Relaxed crystal structures

TlDyP2Se6 (P21), relaxed in r2SCAN+rVV10:
{"group": "P2_1", "cell": {"a": 6.75, "b": 7.52, "c": 10.169, "beta": 90.84}, "sites": [["Tl", "2a", 0.1812, 0, 0.4913], ["Dy", "2a", 0.2858, 0.7771, 0.9982], ["P", "2a", 0.1863, 0.2862, 0.8228], ["P", "2a", 0.3131, 0.5065, 0.7018], ["Se", "2a", 0.0925, 0.691, 0.2596], ["Se", "2a", 0.1001, 0.7187, 0.7304], ["Se", "2a", 0.1274, 0.4121, 0.0162], ["Se", "2a", 0.3525, 0.411, 0.5064], ["Se", "2a", 0.4253, 0.0852, 0.8287], ["Se", "2a", 0.4266, 0.087, 0.1736]]}

CuZnTlP4 (I-4m2), relaxed in r2SCAN+rVV10:
{"group": "I-4m2", "cell": {"a": 6.495, "c": 6.434}, "sites": [["Tl", "2a", 0, 0, 0], ["Cu", "2c", 0, 0.5, 0.25], ["Zn", "2d", 0, 0.5, 0.75], ["P", "8i", 0.2413, 0, 0.5089]]}

CuZnTlP4 (F222), relaxed in r2SCAN+rVV10:
{"group": "F222", "cell": {"a": 5.367, "b": 18.65, "c": 10.516}, "sites": [["Tl", "4a", 0, 0, 0], ["Tl", "4c", 0.25, 0.25, 0.25], ["Cu", "8f", 0, 0.6184, 0], ["Zn", "8i", 0.25, 0.6322, 0.25], ["P", "16k", 0.4217, 0.0539, 0.1871], ["P", "16k", 0.817, 0.1948, 0.0522]]}

RbTlP2Se6 (Imm2), relaxed in r2SCAN+rVV10:
{"group": "Imm2", "cell": {"a": 7.265, "b": 9.519, "c": 8.286}, "sites": [["Tl", "2b", 0, 0.5, 0.24], ["Rb", "2b", 0, 0.5, 0.7182], ["P", "4d", 0, 0.1656, 0.0063], ["Se", "2a", 0, 0, 0.2091], ["Se", "2a", 0, 0, 0.8033], ["Se", "8e", 0.2494, 0.2845, 0.007]]}

TlPdPS4 (P42/mcm), relaxed in r2SCAN+rVV10:
{"group": "P4_2/mcm", "cell": {"a": 8.553, "c": 10.838}, "sites": [["Tl", "4e", 0, 0.5, 0.25], ["Pd", "2a", 0, 0, 0], ["Pd", "2c", 0.5, 0.5, 0], ["P", "4i", 0.2486, 0.2486, 0], ["S", "8n", 0.2715, 0.01, 0], ["S", "8o", 0.3557, 0.3557, 0.1447]]}

TlPSe2S (Immm), relaxed in r2SCAN:
{"group": "Immm", "cell": {"a": 8.258, "b": 7.249, "c": 9.289}, "sites": [["Tl", "4f", 0.243, 0.5, 0], ["P", "4i", 0, 0, 0.1594], ["S", "4e", 0.1881, 0, 0], ["Se", "8l", 0, 0.2492, 0.2816]]}

TlPSe2S (Immm), relaxed in r2SCAN+rVV10:
{"group": "Immm", "cell": {"a": 8.004, "b": 7.133, "c": 9.205}, "sites": [["Tl", "4f", 0.2364, 0.5, 0], ["P", "4i", 0, 0, 0.1605], ["S", "4e", 0.1943, 0, 0], ["Se", "8l", 0, 0.2532, 0.2839]]}

TlPSe2S (P42/mnm), relaxed in r2SCAN+rVV10:
{"group": "P4_2/mnm", "cell": {"a": 9.362, "c": 6.417}, "sites": [["Tl", "4g", 0.2691, 0.7309, 0], ["P", "4f", 0.113, 0.113, 0], ["S", "4e", 0, 0, 0.2414], ["Se", "8i", 0.3357, 0.0677, 0]]}

TlPSe2S (Cmmm), relaxed in r2SCAN+rVV10:
{"group": "Cmmm", "cell": {"a": 8.189, "b": 7.437, "c": 9.236}, "sites": [["Tl", "4h", 0.2302, 0, 0.5], ["P", "4k", 0, 0, 0.156], ["S", "4g", 0.1906, 0, 0], ["Se", "8n", 0, 0.2421, 0.2835]]}
